Relaxed structures: Re(0001) on TiC(110) (rock salt structure)

The metal film is strained to fit the substrate, and the learned potential PET-MAD placed it. DFT then relaxed the substrate's upper half and the film's two nearest planes, with the rest of the film rigid.

The substrate's slab alone (30 C and 30 Ti atoms), relaxed in r2SCAN+rVV10:
60
Lattice="3.0553 4.3209 0 -9.1659 8.6417 0 0 0 27.3669" pbc="T T F"
C -0.001 2.162 5.5
C -6.112 6.483 5.5
C -3.056 6.483 5.5
C -0.001 6.483 5.5
C -6.112 10.804 5.5
Ti 0.001 0 5.62
Ti -3.055 4.321 5.62
Ti 0.001 4.321 5.62
Ti -6.11 8.641 5.62
Ti -3.055 8.641 5.62
Ti -1.528 2.16 6.975
Ti 1.527 2.161 6.975
C -4.583 4.321 6.951
C -1.527 4.321 6.951
C 1.528 4.321 6.951
Ti -4.583 6.481 6.975
Ti -1.528 6.481 6.975
C -7.638 8.642 6.951
C -4.583 8.642 6.951
Ti -4.583 10.802 6.975
Ti 0 0 8.559
C 0 2.16 8.559
Ti -3.055 4.321 8.559
Ti 0 4.321 8.559
C -6.111 6.481 8.559
C -3.055 6.481 8.559
C 0 6.481 8.559
Ti -6.111 8.642 8.559
Ti -3.055 8.642 8.559
C -6.111 10.802 8.559
Ti -1.527 2.161 10.004
Ti 1.528 2.161 10.004
C -4.583 4.321 10.027
C -1.527 4.321 10.027
C 1.528 4.321 10.027
Ti -4.583 6.481 10.004
Ti -1.527 6.481 10.004
C -7.638 8.642 10.027
C -4.583 8.642 10.027
Ti -4.583 10.802 10.004
Ti 0 0 11.626
C 0 2.16 11.639
Ti -3.055 4.321 11.626
Ti 0 4.321 11.626
C -6.11 6.481 11.639
C -3.055 6.481 11.639
C 0 6.481 11.639
Ti -6.111 8.642 11.626
Ti -3.055 8.642 11.626
C -6.11 10.802 11.639
Ti -1.528 2.161 12.959
Ti 1.528 2.16 12.959
Ti -4.583 6.481 12.959
Ti -1.527 6.481 12.959
Ti -4.583 10.802 12.959
C -4.583 4.321 13.075
C -1.527 4.321 13.076
C 1.528 4.321 13.076
C -7.638 8.642 13.076
C -4.583 8.642 13.075

The strained film alone (40 Re atoms), relaxed in r2SCAN+rVV10:
40
Lattice="3.0553 4.3209 0 -9.1659 8.6417 0 0 0 27.3669" pbc="T T F"
Re 0.385 1.794 15.454
Re 1.913 3.954 15.454
Re -0.837 4.386 15.454
Re -3.586 4.819 15.454
Re 0.691 6.547 15.454
Re -2.059 6.979 15.454
Re -4.809 7.411 15.454
Re -7.558 7.843 15.454
Re -3.281 9.571 15.454
Re -6.031 10.004 15.454
Re -0.906 2.782 17.547
Re 0.621 4.942 17.547
Re -2.128 5.374 17.547
Re -4.878 5.806 17.547
Re -0.601 7.535 17.547
Re -3.35 7.967 17.547
Re -6.1 8.399 17.547
Re -8.85 8.831 17.547
Re -4.573 10.559 17.547
Re -7.322 10.991 17.547
Re 0.373 1.772 19.831
Re 1.901 3.933 19.831
Re -0.849 4.365 19.831
Re -3.599 4.797 19.831
Re 0.679 6.525 19.831
Re -2.071 6.958 19.831
Re -4.821 7.39 19.831
Re -7.571 7.822 19.831
Re -3.293 9.55 19.831
Re -6.043 9.982 19.831
Re -0.951 2.781 22.056
Re 0.577 4.941 22.056
Re -2.173 5.373 22.056
Re -4.923 5.805 22.056
Re -0.645 7.534 22.056
Re -3.395 7.966 22.056
Re -6.145 8.398 22.056
Re -8.895 8.83 22.056
Re -4.617 10.558 22.056
Re -7.367 10.99 22.056
